Relaxed point defects in PrTb3Ca4Al4Te16 (P-1)

Each is one defect in a periodic cell, named by the atoms that it adds and removes. Nearby atoms may have rearranged, and its site needn't be the most stable one. Unless it was free, the lattice is the bulk crystal's, which may come from another functional.

One Te vacancy (Al8Ca8Pr2Tb6Te31, charge +2), relaxed in r2SCAN+rVV10:
55
Lattice="0.0304 8.9366 7.1535 -0.0134 -8.9435 7.1622 15.415 0.038 0.0185" pbc="T T T"
Te 10.22 0.142 1.769
Te 6.581 2.261 1.816
Te 6.375 -2.218 1.863
Te 14.294 2.307 1.85
Al 0.955 2.988 3.121
Tb 7.779 -4.432 3.578
Ca 3.796 -2.393 3.623
Tb 7.719 0.017 3.568
Ca 11.643 2.225 3.664
Al 14.071 -2.233 4.355
Te 1.134 -2.24 5.291
Te 5.169 -0.139 5.328
Te 8.972 2.251 5.312
Te 5.187 4.651 5.336
Te 12.906 -4.35 5.375
Te 5.318 -4.306 5.434
Te 8.879 -2.173 5.355
Te 12.83 -0.165 5.35
Te 8.861 6.72 5.381
Te 1.457 -6.741 5.475
Te 1.429 2.244 5.472
Te 12.966 4.487 5.459
Al 6.466 -2.15 6.418
Al 6.429 6.692 6.407
Ca 4.204 -6.63 7.008
Tb 0.022 -4.486 7.03
Ca 4.166 2.281 7.101
Ca 11.365 -2.258 7.238
Tb 0.057 4.484 7.236
Ca 11.373 6.639 7.247
Pr 15.333 0.026 7.258
Al 9.012 -6.698 7.923
Al 9.016 2.217 7.913
Te 2.578 -4.62 8.896
Te 14.08 -2.375 8.894
Te 10.223 0.14 8.944
Te 2.615 0.182 8.916
Te 2.595 4.345 8.95
Te 10.253 4.312 8.921
Te 14.143 6.775 8.892
Te 10.214 -4.613 8.964
Te 6.423 -2.183 9.017
Te 6.608 2.267 9.006
Te 14.357 2.371 9.116
Al 1.428 2.241 9.994
Tb 7.713 -4.434 10.748
Ca 3.742 -2.179 10.653
Tb 7.738 0.023 10.764
Ca 11.689 2.268 10.764
Al 14.057 -2.395 11.485
Te 12.658 -0.314 12.321
Te 1.11 -2.275 12.47
Te 9.055 2.253 12.471
Te 5.198 -0.15 12.565
Pr 15.089 0.06 14.054

One Te vacancy (Al8Ca8Pr2Tb6Te31, charge +1, atomic moments summing to 0.4 μB), relaxed in r2SCAN+rVV10:
55
Lattice="0.0304 8.9366 7.1535 -0.0134 -8.9435 7.1622 15.415 0.038 0.0185" pbc="T T T"
Te 10.197 0.132 1.76
Te 6.57 2.261 1.813
Te 14.283 2.271 1.848
Te 6.364 -2.218 1.871
Al 0.93 3.019 3.12
Ca 3.773 -2.413 3.645
Tb 7.714 0.018 3.568
Ca 11.663 2.209 3.639
Al 14.055 -2.224 4.371
Te 1.121 -2.263 5.302
Te 5.175 -0.142 5.334
Te 8.98 2.249 5.305
Te 5.194 4.655 5.336
Te 12.895 -4.35 5.4
Te 5.336 -4.321 5.442
Te 8.886 -2.174 5.355
Te 12.823 -0.142 5.378
Te 12.918 4.487 5.431
Te 8.864 6.719 5.387
Te 1.429 -6.742 5.47
Te 1.416 2.227 5.468
Al 6.473 -2.153 6.418
Al 6.431 6.695 6.41
Ca 4.152 -6.628 7.012
Tb 0.006 -4.501 7.071
Ca 4.128 2.292 7.098
Ca 11.4 -2.251 7.247
Tb 0.027 4.51 7.163
Ca 11.428 6.647 7.228
Pr 15.36 0.032 7.263
Al 9.003 -6.699 7.921
Al 9.015 2.22 7.911
Te 2.591 -4.614 8.885
Te 14.086 -2.36 8.912
Te 10.213 0.142 8.946
Te 2.641 0.204 8.934
Te 10.25 4.317 8.912
Te 2.59 4.378 8.915
Te 14.136 6.726 8.903
Te 10.2 -4.613 8.961
Te 6.431 -2.183 9.019
Te 6.602 2.266 8.998
Te 14.368 2.377 9.111
Al 1.435 2.274 9.988
Ca 3.732 -2.178 10.637
Tb 7.713 -4.437 10.75
Tb 7.815 4.504 10.722
Tb 7.739 0.025 10.769
Ca 11.722 2.272 10.762
Al 14.069 -2.385 11.522
Te 12.679 -0.286 12.323
Te 1.152 -2.301 12.431
Te 9.058 2.259 12.466
Te 5.203 -0.147 12.568
Pr 15.151 -0.007 14.098

One Te vacancy (Al8Ca8Pr2Tb6Te31, charge -1, atomic moments summing to 0.4 μB), relaxed in r2SCAN+rVV10:
55
Lattice="0.0304 8.9366 7.1535 -0.0134 -8.9435 7.1622 15.415 0.038 0.0185" pbc="T T T"
Pr 0.1 0.082 0.139
Te 10.171 0.17 1.803
Te 6.545 2.274 1.827
Te 6.357 -2.202 1.886
Al 1.496 1.924 2.456
Ca 3.7 -2.393 3.589
Tb 7.689 0.03 3.605
Ca 11.719 2.262 3.673
Al 14.058 -2.305 4.341
Te 1.37 2.244 5.239
Te 1.109 -2.327 5.281
Te 5.141 -0.179 5.334
Te 12.815 -0.196 5.309
Te 8.992 2.262 5.33
Te 1.372 -6.667 5.429
Te 5.253 -4.378 5.431
Te 8.842 -2.197 5.385
Te 5.21 4.657 5.381
Te 12.891 4.667 5.379
Te 12.898 -4.367 5.46
Al 6.401 -2.225 6.411
Al 6.418 6.735 6.419
Ca 3.961 2.247 7.025
Tb 0.057 4.406 7.027
Pr 0.046 0.049 7.076
Ca 3.895 -6.66 7.217
Tb 0.043 -4.527 7.246
Ca 11.477 6.767 7.23
Ca 11.435 -2.232 7.255
Al 8.972 -6.677 7.936
Al 9.008 2.258 7.947
Te 14.106 -2.209 8.921
Te 2.552 4.372 8.854
Te 10.244 4.354 8.942
Te 14.155 6.637 8.887
Te 14.196 -6.569 9.034
Te 2.53 -4.556 8.975
Te 10.175 -4.588 8.97
Te 6.404 -2.178 9.03
Te 2.605 0.193 8.964
Te 10.202 0.166 8.981
Te 6.555 2.28 8.952
Te 14.312 2.356 8.984
Al 1.358 2.288 9.955
Ca 3.686 -2.202 10.671
Tb 7.759 4.493 10.733
Tb 7.695 -4.424 10.766
Tb 7.682 0.056 10.767
Ca 11.767 2.264 10.811
Al 14.117 -2.18 11.531
Te 1.165 -2.256 12.498
Te 8.843 -2.184 12.55
Te 9.043 2.263 12.472
Te 5.181 -0.106 12.604
Te 12.935 -0.074 12.564

One Ca vacancy (Al8Ca7Pr2Tb6Te32, charge -1, atomic moments summing to 0.6 μB), relaxed in r2SCAN+rVV10:
55
Lattice="0.0304 8.9366 7.1535 -0.0134 -8.9435 7.1622 15.415 0.038 0.0185" pbc="T T T"
Pr 15.349 0.106 0.111
Te 10.22 0.131 1.803
Te 2.588 0.204 1.84
Te 6.601 2.249 1.803
Te 6.419 -2.187 1.875
Te 14.231 2.371 1.993
Al 1.311 2.305 2.788
Ca 3.701 -2.226 3.517
Tb 7.747 0.064 3.643
Tb 7.78 4.439 3.619
Al 14.055 -2.283 4.411
Te 12.782 -0.165 5.215
Te 1.124 -2.353 5.334
Te 9.185 2.243 5.253
Te 12.902 4.587 5.32
Te 1.342 -6.655 5.429
Te 12.901 -4.409 5.429
Te 5.204 -4.311 5.372
Te 8.848 -2.236 5.375
Te 5.206 -0.142 5.392
Te 1.402 2.307 5.4
Te 5.23 4.64 5.38
Al 6.416 -2.228 6.419
Al 6.438 6.724 6.412
Ca 4.028 -6.682 7.102
Pr 15.332 0.05 7.077
Ca 4.035 2.26 7.108
Tb 15.392 4.526 7.103
Ca 11.421 -2.246 7.207
Ca 11.449 6.688 7.196
Tb 15.386 -4.477 7.258
Al 8.985 2.238 7.842
Al 9.055 -6.687 7.964
Te 2.55 -4.565 8.922
Te 14.069 -2.218 8.933
Te 10.2 0.156 8.91
Te 10.208 4.322 8.908
Te 2.516 4.371 8.91
Te 14.077 6.65 8.934
Te 10.242 -4.604 8.975
Te 6.425 -2.246 9.034
Te 2.539 0.177 8.964
Te 6.574 2.248 8.967
Te 14.299 2.354 9
Al 1.339 2.28 9.968
Ca 3.713 -2.211 10.679
Tb 7.732 0.009 10.731
Tb 7.74 4.483 10.731
Ca 11.699 2.244 10.771
Al 14.083 -2.244 11.565
Te 1.144 -2.23 12.502
Te 8.862 -2.207 12.539
Te 5.226 -0.128 12.53
Te 12.845 -0.124 12.499
Te 9.029 2.242 12.479

One Pr vacancy (Al8Ca8PrTb6Te32, charge -3), relaxed in r2SCAN+rVV10:
55
Lattice="0.0304 8.9366 7.1535 -0.0134 -8.9435 7.1622 15.415 0.038 0.0185" pbc="T T T"
Te 14.153 -2.078 1.739
Te 10.204 0.174 1.812
Te 14.335 2.176 1.788
Te 6.4 -2.22 1.868
Te 2.681 0.199 1.856
Al 1.323 2.184 2.77
Ca 3.628 -2.154 3.519
Tb 7.7 -4.454 3.59
Tb 7.705 0.029 3.58
Ca 11.873 2.27 3.608
Tb 7.723 4.486 3.586
Al 14.052 -2.313 4.275
Te 1.08 -2.369 5.334
Te 12.823 -0.195 5.336
Te 9.064 2.254 5.288
Te 12.839 -4.361 5.419
Te 5.197 -4.3 5.38
Te 8.857 -2.219 5.372
Te 5.24 -0.129 5.413
Te 1.338 2.314 5.414
Te 5.226 4.627 5.376
Te 12.918 4.62 5.411
Te 8.881 6.71 5.384
Al 6.42 -2.232 6.424
Al 6.438 6.715 6.399
Ca 3.883 -6.723 7.079
Ca 3.975 2.267 7.084
Tb 0.043 4.637 7.145
Tb 15.387 -4.61 7.187
Ca 11.453 -2.241 7.249
Pr 15.42 0.03 7.177
Ca 11.548 6.751 7.256
Al 8.991 -6.689 7.936
Al 9.011 2.259 7.91
Te 2.509 -4.594 8.924
Te 14.086 -2.292 8.922
Te 10.189 0.154 8.922
Te 2.59 4.386 8.916
Te 6.549 -6.683 8.953
Te 10.205 -4.601 8.958
Te 6.367 -2.226 9.046
Te 2.605 0.22 8.997
Te 6.574 2.247 8.961
Te 14.35 2.396 9.002
Te 10.233 4.326 8.955
Al 1.379 2.338 10.06
Ca 3.557 -2.243 10.725
Tb 7.725 -0.002 10.755
Ca 11.801 2.179 10.817
Al 14.106 -2.159 11.566
Te 1.095 -2.147 12.545
Te 12.753 -0.172 12.48
Te 5.225 -0.148 12.523
Te 9.029 2.248 12.467
Te 1.281 2.105 12.597

One Pr vacancy (Al8Ca8PrTb6Te32, charge -2, atomic moments summing to 0.6 μB), relaxed in r2SCAN+rVV10:
55
Lattice="0.0304 8.9366 7.1535 -0.0134 -8.9435 7.1622 15.415 0.038 0.0185" pbc="T T T"
Te 14.135 -2.088 1.74
Te 2.602 0.19 1.82
Te 10.203 0.166 1.803
Te 14.348 2.171 1.764
Te 6.399 -2.214 1.868
Al 1.319 2.218 2.791
Ca 3.647 -2.177 3.519
Tb 7.699 -4.455 3.591
Tb 7.711 0.029 3.583
Ca 11.84 2.249 3.608
Tb 7.722 4.486 3.587
Al 14.045 -2.311 4.28
Te 1.086 -2.349 5.315
Te 12.83 -0.195 5.339
Te 9.063 2.252 5.295
Te 12.85 -4.365 5.424
Te 5.196 -4.297 5.378
Te 8.848 -2.217 5.373
Te 5.224 -0.121 5.395
Te 1.34 2.333 5.421
Te 5.226 4.637 5.378
Te 12.922 4.613 5.395
Te 8.89 6.715 5.378
Al 6.412 -2.221 6.419
Al 6.446 6.722 6.403
Ca 3.907 -6.698 7.064
Tb 0 -4.625 7.123
Ca 3.996 2.271 7.09
Ca 11.432 -2.244 7.243
Pr 15.42 0.031 7.177
Tb 15.429 4.652 7.21
Ca 11.523 6.726 7.271
Al 8.985 -6.694 7.933
Al 9.018 2.249 7.915
Te 2.505 -4.587 8.941
Te 14.085 -2.31 8.914
Te 10.206 0.149 8.939
Te 2.579 4.392 8.91
Te 6.542 -6.687 8.958
Te 10.204 -4.609 8.959
Te 6.366 -2.224 9.039
Te 2.598 0.219 8.994
Te 6.581 2.244 8.96
Te 14.345 2.375 9.019
Te 10.233 4.324 8.958
Al 1.385 2.336 10.055
Ca 3.592 -2.222 10.725
Tb 7.72 -0.002 10.752
Ca 11.783 2.202 10.816
Al 14.111 -2.194 11.544
Te 12.831 -0.164 12.515
Te 5.227 -0.139 12.532
Te 9.031 2.242 12.467
Te 1.084 -2.148 12.566
Te 1.295 2.114 12.596

One Al vacancy (Al7Ca8Pr2Tb6Te32, charge -3), relaxed in r2SCAN+rVV10:
55
Lattice="0.0304 8.9366 7.1535 -0.0134 -8.9435 7.1622 15.415 0.038 0.0185" pbc="T T T"
Pr 0.085 0.049 0.227
Te 2.709 0.016 1.725
Te 10.17 0.144 1.795
Te 6.569 2.252 1.82
Te 6.445 -2.226 1.868
Ca 3.675 -2.173 3.504
Tb 7.694 0.016 3.605
Ca 11.787 2.257 3.585
Tb 7.696 4.485 3.605
Al 14.064 -2.267 4.344
Te 1.09 -2.36 5.296
Te 12.811 -0.167 5.334
Te 1.347 2.303 5.311
Te 9.045 2.25 5.31
Te 1.32 -6.66 5.438
Te 5.218 -4.34 5.364
Te 12.906 -4.334 5.443
Te 8.848 -2.229 5.374
Te 5.226 -0.131 5.422
Te 5.23 4.642 5.419
Te 12.882 4.608 5.401
Al 6.398 -2.254 6.408
Al 6.415 6.762 6.402
Pr 0.104 0.082 7.034
Ca 3.878 2.27 7.074
Tb 0.097 4.374 7.055
Ca 3.881 -6.665 7.239
Ca 11.439 -2.243 7.233
Ca 11.45 6.724 7.214
Tb 0.075 -4.511 7.347
Al 8.987 -6.687 7.942
Al 9.025 2.247 7.929
Te 2.604 -4.403 8.822
Te 14.107 -6.584 8.9
Te 14.061 -2.174 8.915
Te 6.571 2.251 8.93
Te 14.061 6.599 8.902
Te 10.154 -4.575 8.963
Te 6.437 -2.215 9.027
Te 2.592 0.192 9.037
Te 10.236 0.169 8.966
Te 14.302 2.326 9.018
Te 10.248 4.324 8.959
Te 2.535 4.378 8.967
Al 1.343 2.284 10.002
Ca 3.661 -2.283 10.653
Tb 7.705 0.02 10.74
Tb 7.725 4.476 10.736
Ca 11.785 2.248 10.866
Al 14.087 -2.245 11.512
Te 1.104 -2.257 12.486
Te 8.85 -2.215 12.528
Te 12.883 -0.16 12.534
Te 5.229 -0.098 12.52
Te 9.037 2.244 12.475

One Al vacancy (Al7Ca8Pr2Tb6Te32, charge -2, atomic moments summing to 0.5 μB), relaxed in r2SCAN+rVV10:
55
Lattice="0.0304 8.9366 7.1535 -0.0134 -8.9435 7.1622 15.415 0.038 0.0185" pbc="T T T"
Pr 0.036 0.036 0.155
Te 2.654 0.016 1.733
Te 10.191 0.156 1.799
Te 6.569 2.25 1.826
Te 6.44 -2.228 1.878
Ca 3.694 -2.196 3.515
Tb 7.688 -4.466 3.601
Tb 7.707 0.017 3.612
Ca 11.797 2.26 3.601
Tb 7.711 4.484 3.608
Al 14.07 -2.264 4.336
Te 1.108 -2.347 5.288
Te 12.825 -0.169 5.328
Te 1.37 2.304 5.299
Te 9.052 2.251 5.315
Te 1.324 -6.658 5.434
Te 5.195 -4.322 5.409
Te 12.877 -4.328 5.418
Te 8.847 -2.232 5.382
Te 5.22 -0.125 5.41
Te 5.227 4.636 5.405
Te 12.895 4.615 5.396
Al 6.404 -2.228 6.418
Al 6.422 6.737 6.413
Pr 0.106 0.095 7.032
Ca 3.899 2.27 7.08
Tb 0.102 4.37 7.057
Ca 3.915 -6.692 7.206
Ca 11.429 -2.232 7.24
Ca 11.441 6.716 7.223
Tb 0 -4.499 7.258
Al 8.988 -6.687 7.947
Al 9.008 2.248 7.933
Te 2.543 -4.425 8.837
Te 14.072 -2.175 8.899
Te 14.075 6.603 8.894
Te 14.247 -6.567 8.981
Te 10.178 -4.585 8.964
Te 6.42 -2.213 9.036
Te 2.593 0.187 9.031
Te 10.214 0.163 8.965
Te 6.558 2.252 8.95
Te 14.306 2.325 9.016
Te 10.227 4.328 8.965
Te 2.539 4.379 8.964
Al 1.349 2.284 9.992
Ca 3.68 -2.249 10.682
Tb 7.703 0.025 10.752
Ca 11.765 2.243 10.84
Al 14.09 -2.245 11.499
Te 1.117 -2.269 12.468
Te 8.85 -2.213 12.535
Te 12.865 -0.164 12.518
Te 9.033 2.244 12.482
Te 5.219 -0.115 12.551

One interstitial Te atom (Al8Ca8Pr2Tb6Te33, charge -2), relaxed in r2SCAN+rVV10:
57
Lattice="0.0304 8.9366 7.1535 -0.0134 -8.9435 7.1622 15.415 0.038 0.0185" pbc="T T T"
Te 10.261 0.15 1.719
Te 2.501 -0.098 1.816
Te 6.619 2.225 1.777
Te 6.298 -2.214 1.919
Al 1.315 1.944 2.934
Tb 7.787 -0.011 3.536
Ca 11.8 2.191 3.602
Tb 7.715 4.458 3.587
Ca 3.581 -2.222 4.028
Al 13.59 -2.253 4.223
Te 0.625 -2.305 4.828
Te 8.907 -2.222 5.339
Te 9.08 2.248 5.277
Te 12.911 4.584 5.332
Te 5.174 4.675 5.315
Te 5.401 -4.434 5.419
Te 5.41 -0.007 5.413
Te 8.778 6.717 5.373
Te 1.36 -6.551 5.513
Te 12.867 -4.397 5.535
Te 12.831 -0.08 5.462
Te 1.371 2.241 5.519
Al 6.45 -2.221 6.4
Al 6.349 6.719 6.446
Ca 11.343 6.698 7.05
Pr 15.302 -8.839 7.163
Ca 4.006 -6.827 7.162
Tb 0.46 -4.21 7.232
Pr 0.42 -0.221 7.211
Ca 4.032 2.393 7.152
Tb 15.381 4.499 7.178
Te 2.827 -2.233 7.287
Ca 11.422 -2.224 7.251
Al 9.039 -6.683 7.897
Al 9.06 2.238 7.89
Te 13.848 6.699 8.76
Te 14.076 -2.255 8.911
Te 6.629 2.273 8.934
Te 10.271 4.345 8.879
Te 2.503 4.635 8.899
Te 14.368 -6.473 9.004
Te 10.225 -4.613 8.974
Te 6.56 -2.217 9.013
Te 10.248 0.178 8.977
Te 14.38 2.261 8.993
Te 2.67 -5.006 9.27
Te 2.721 0.605 9.306
Al 1.335 2.613 10.069
Ca 3.648 -2.215 10.361
Tb 7.721 0.041 10.748
Tb 7.799 4.51 10.692
Ca 11.808 2.332 10.778
Al 14.132 -2.264 11.491
Te 12.818 -0.167 12.396
Te 9.089 2.25 12.437
Te 1.147 -2.28 12.472
Te 5.175 -0.17 12.481

One interstitial Te atom (Al8Ca8Pr2Tb6Te33, charge -1, atomic moments summing to 0.6 μB), relaxed in r2SCAN+rVV10:
57
Lattice="0.0304 8.9366 7.1535 -0.0134 -8.9435 7.1622 15.415 0.038 0.0185" pbc="T T T"
Te 10.272 0.162 1.733
Te 2.525 -0.018 1.793
Te 6.617 2.228 1.783
Te 6.363 -2.216 1.897
Al 1.324 2.01 2.925
Tb 7.794 0.003 3.546
Ca 11.777 2.22 3.614
Tb 7.71 4.469 3.581
Ca 3.701 -2.219 3.792
Al 13.592 -2.243 4.278
Te 0.734 -2.311 4.782
Te 8.919 -2.225 5.339
Te 9.069 2.258 5.283
Te 5.193 4.661 5.349
Te 5.365 -4.401 5.4
Te 5.379 -0.04 5.394
Te 12.918 4.587 5.365
Te 1.152 6.66 5.351
Te 1.379 -6.563 5.502
Te 12.893 -4.392 5.549
Te 12.826 -0.077 5.472
Te 1.388 2.254 5.509
Al 6.477 -2.222 6.384
Al 6.388 6.72 6.43
Te 2.645 -2.231 7.12
Ca 4.055 2.339 7.144
Ca 11.358 6.697 7.107
Pr 15.304 -8.825 7.17
Ca 4.031 -6.777 7.152
Tb 0.361 -4.257 7.211
Pr 0.315 -0.172 7.185
Tb 15.387 4.487 7.19
Ca 11.403 -2.225 7.282
Al 9.035 -6.687 7.898
Al 9.059 2.242 7.895
Te 13.911 6.702 8.83
Te 14.07 -2.252 8.925
Te 6.629 2.269 8.94
Te 10.281 4.337 8.899
Te 2.529 4.555 8.885
Te 14.356 -6.475 9.025
Te 10.214 -4.609 8.972
Te 6.455 -2.219 9.003
Te 10.243 0.176 8.977
Te 14.367 2.269 9.014
Te 2.655 -4.916 9.241
Te 2.698 0.505 9.274
Al 1.342 2.544 10.061
Ca 3.656 -2.218 10.54
Tb 7.718 0.028 10.738
Tb 7.803 4.494 10.702
Ca 11.789 2.311 10.796
Al 14.129 -2.266 11.51
Te 12.819 -0.177 12.424
Te 9.076 2.238 12.441
Te 8.798 -2.227 12.52
Te 5.196 -0.157 12.508

One interstitial Pr atom (Al8Ca8Pr3Tb6Te32, charge +3), relaxed in r2SCAN+rVV10:
57
Lattice="0.0304 8.9366 7.1535 -0.0134 -8.9435 7.1622 15.415 0.038 0.0185" pbc="T T T"
Pr 15.402 0.021 0.108
Te 14.115 -2.247 1.869
Te 10.231 0.195 1.896
Te 14.254 2.348 1.913
Te 6.391 -2.152 1.994
Te 2.53 0.218 2.042
Te 6.668 2.323 1.988
Al 1.227 2.332 2.959
Tb 7.821 -4.372 3.643
Ca 3.705 -2.22 3.647
Tb 7.779 0.042 3.719
Tb 7.81 4.593 3.723
Ca 11.72 2.284 3.759
Al 14.095 -2.236 4.464
Te 8.963 -6.626 5.42
Te 1.151 -2.307 5.427
Te 12.832 -0.15 5.419
Te 9.033 2.308 5.415
Te 1.182 6.635 5.417
Te 1.451 -6.621 5.495
Te 5.264 -4.304 5.545
Te 12.9 -4.325 5.495
Te 8.882 -2.195 5.492
Te 5.215 -0.147 5.458
Te 1.357 2.309 5.531
Te 12.903 4.628 5.514
Te 5.252 4.76 5.46
Te 8.913 6.83 5.5
Al 6.493 -2.116 6.561
Al 6.518 6.749 6.558
Ca 4.095 2.31 6.996
Pr 15.373 0.035 7.231
Tb 15.396 4.529 7.232
Tb 15.347 -4.391 7.274
Ca 11.424 -2.222 7.343
Ca 11.47 6.777 7.348
Pr 4.018 -6.587 7.536
Al 9.078 -6.642 8.025
Al 9.187 2.296 7.993
Te 14.082 -2.233 9.031
Te 10.279 0.188 9.046
Te 6.664 2.311 8.959
Te 2.585 4.327 9.028
Te 10.242 -4.554 9.068
Te 2.413 -4.467 9.133
Te 2.62 0.287 9.076
Te 14.191 2.362 9.068
Te 10.312 4.386 9.055
Te 6.405 -2.157 9.153
Al 1.154 2.308 10.012
Ca 3.735 -2.123 10.822
Tb 7.832 0.058 10.814
Ca 4.259 2.314 10.848
Ca 11.695 2.27 10.976
Al 14.105 -2.25 11.627
Te 12.895 -0.13 12.578
Te 5.276 -0.004 12.717

One interstitial Pr atom (Al8Ca8Pr3Tb6Te32, charge +2, atomic moments summing to 0.5 μB), relaxed in r2SCAN+rVV10:
57
Lattice="0.0304 8.9366 7.1535 -0.0134 -8.9435 7.1622 15.415 0.038 0.0185" pbc="T T T"
Pr 0.029 0.021 0.11
Te 14.105 -2.233 1.865
Te 10.232 0.2 1.896
Te 14.258 2.36 1.94
Te 6.404 -2.162 1.983
Te 6.634 2.313 1.971
Te 2.527 0.198 2.067
Al 1.253 2.331 2.958
Tb 7.798 -4.376 3.672
Ca 3.727 -2.215 3.655
Tb 7.768 0.051 3.707
Tb 7.787 4.57 3.709
Ca 11.713 2.285 3.77
Al 14.102 -2.251 4.461
Te 8.97 -6.634 5.421
Te 1.158 -2.311 5.424
Te 12.839 -0.159 5.417
Te 9.023 2.302 5.427
Te 1.184 6.657 5.415
Te 1.362 -6.624 5.478
Te 12.917 -4.333 5.51
Te 8.909 -2.174 5.48
Te 5.225 -0.128 5.461
Te 1.359 2.318 5.539
Te 12.912 4.643 5.505
Te 5.246 4.739 5.458
Te 8.928 6.795 5.486
Te 5.278 -4.274 5.558
Al 6.519 -2.103 6.544
Al 6.533 6.726 6.54
Ca 4.093 2.309 7.023
Pr 15.388 0.031 7.226
Tb 15.409 4.552 7.233
Tb 15.4 -4.41 7.294
Ca 11.434 -2.23 7.344
Ca 11.471 6.781 7.342
Pr 3.973 -6.62 7.389
Al 9.043 -6.644 8.034
Al 9.163 2.297 8.015
Te 14.088 -2.231 9.025
Te 6.641 2.31 8.993
Te 14.193 2.369 9.042
Te 2.59 4.346 9.017
Te 10.238 -4.561 9.071
Te 2.438 -4.474 9.14
Te 6.416 -2.155 9.141
Te 10.269 0.187 9.053
Te 2.621 0.283 9.068
Te 10.294 4.392 9.062
Al 1.157 2.317 9.994
Ca 3.741 -2.13 10.814
Tb 7.81 0.052 10.833
Ca 4.211 2.326 10.93
Ca 11.7 2.275 10.972
Al 14.11 -2.225 11.623
Te 12.899 -0.116 12.59
Te 5.286 -0.045 12.711

One interstitial Tb atom (Al8Ca8Pr2Tb7Te32, charge +3), relaxed in r2SCAN+rVV10:
57
Lattice="0.0304 8.9366 7.1535 -0.0134 -8.9435 7.1622 15.415 0.038 0.0185" pbc="T T T"
Te 10.259 0.264 1.808
Te 6.452 -2.176 1.868
Te 2.645 0.218 1.885
Te 6.427 2.256 1.916
Te 14.255 2.304 1.925
Al 1.46 2.31 2.855
Ca 3.761 -2.264 3.537
Tb 7.699 -4.41 3.574
Tb 7.641 0.014 3.684
Tb 7.658 4.495 3.678
Ca 11.724 2.254 3.934
Al 14.121 -2.228 4.332
Te 1.124 -2.375 5.293
Te 8.965 2.251 5.34
Te 1.294 -6.662 5.439
Te 12.873 -4.423 5.385
Te 5.251 -4.329 5.403
Te 8.866 -2.211 5.36
Te 12.824 -0.247 5.378
Te 5.181 -0.145 5.423
Te 1.359 2.29 5.422
Te 5.195 4.66 5.41
Te 12.884 4.689 5.45
Al 6.428 -2.225 6.42
Al 6.447 6.738 6.414
Ca 3.986 -6.657 7.051
Tb 11.85 -6.705 7.148
Ca 4.062 2.272 7.123
Tb 0.052 -4.461 7.198
Pr 0.059 -0.038 7.172
Tb 0.051 4.477 7.164
Pr 0.179 8.86 7.211
Ca 11.325 -2.231 7.258
Ca 11.351 6.715 7.257
Al 8.953 2.248 7.948
Al 8.725 -6.691 7.983
Te 2.521 -4.537 8.937
Te 13.993 -2.263 8.922
Te 10.171 0.134 8.924
Te 10.196 4.347 8.924
Te 2.553 4.389 8.923
Te 14.028 6.663 8.913
Te 10.253 -4.709 8.965
Te 6.466 -2.252 9.027
Te 2.615 0.197 9.006
Te 6.561 2.253 9.043
Te 14.361 2.335 8.993
Al 1.399 2.295 9.984
Ca 11.736 2.231 10.525
Ca 3.777 -2.172 10.685
Tb 7.707 -0.024 10.741
Al 14.119 -2.278 11.5
Te 1.14 -2.307 12.427
Te 8.875 -2.227 12.521
Te 12.878 -0.054 12.517
Te 9.148 2.246 12.536
Te 5.257 -0.099 12.569

One interstitial Tb atom (Al8Ca8Pr2Tb7Te32, charge +2, atomic moments summing to 0.5 μB), relaxed in r2SCAN+rVV10:
57
Lattice="0.0304 8.9366 7.1535 -0.0134 -8.9435 7.1622 15.415 0.038 0.0185" pbc="T T T"
Pr 0.062 -0.004 0.054
Te 10.231 0.231 1.802
Te 6.447 -2.194 1.876
Te 2.632 0.178 1.862
Te 6.45 2.256 1.901
Te 14.245 2.329 1.973
Al 1.461 2.289 2.814
Ca 3.749 -2.263 3.543
Tb 7.707 -4.424 3.587
Tb 7.659 0.014 3.663
Tb 7.677 4.495 3.657
Ca 11.705 2.255 3.864
Al 14.136 -2.232 4.354
Te 1.14 -2.381 5.317
Te 8.969 2.252 5.339
Te 1.309 -6.656 5.428
Te 12.861 -4.402 5.386
Te 5.252 -4.329 5.41
Te 8.868 -2.209 5.365
Te 12.828 -0.231 5.369
Te 5.197 -0.144 5.413
Te 1.359 2.287 5.402
Te 5.209 4.657 5.403
Te 12.893 4.669 5.442
Al 6.431 -2.223 6.425
Al 6.448 6.735 6.419
Ca 3.972 -6.664 7.073
Ca 4.05 2.27 7.108
Tb 11.882 -6.716 7.16
Tb 0.018 -4.502 7.206
Pr 0.051 -0.036 7.166
Tb 0.049 4.482 7.155
Ca 11.356 -2.226 7.26
Ca 11.379 6.706 7.255
Al 8.954 2.249 7.948
Al 8.762 -6.686 7.967
Te 2.521 -4.533 8.937
Te 14.015 -2.264 8.939
Te 10.174 0.14 8.924
Te 10.196 4.347 8.925
Te 2.559 4.385 8.916
Te 14.044 6.665 8.924
Te 10.228 -4.675 8.961
Te 6.457 -2.235 9.035
Te 2.617 0.198 9.001
Te 6.556 2.254 9.037
Te 14.346 2.338 8.993
Al 1.386 2.296 9.973
Ca 11.725 2.236 10.587
Ca 3.762 -2.176 10.692
Tb 7.718 -0.009 10.75
Al 14.148 -2.277 11.53
Te 1.164 -2.282 12.466
Te 8.874 -2.229 12.527
Te 12.838 -0.089 12.493
Te 9.125 2.248 12.527
Te 5.261 -0.1 12.571
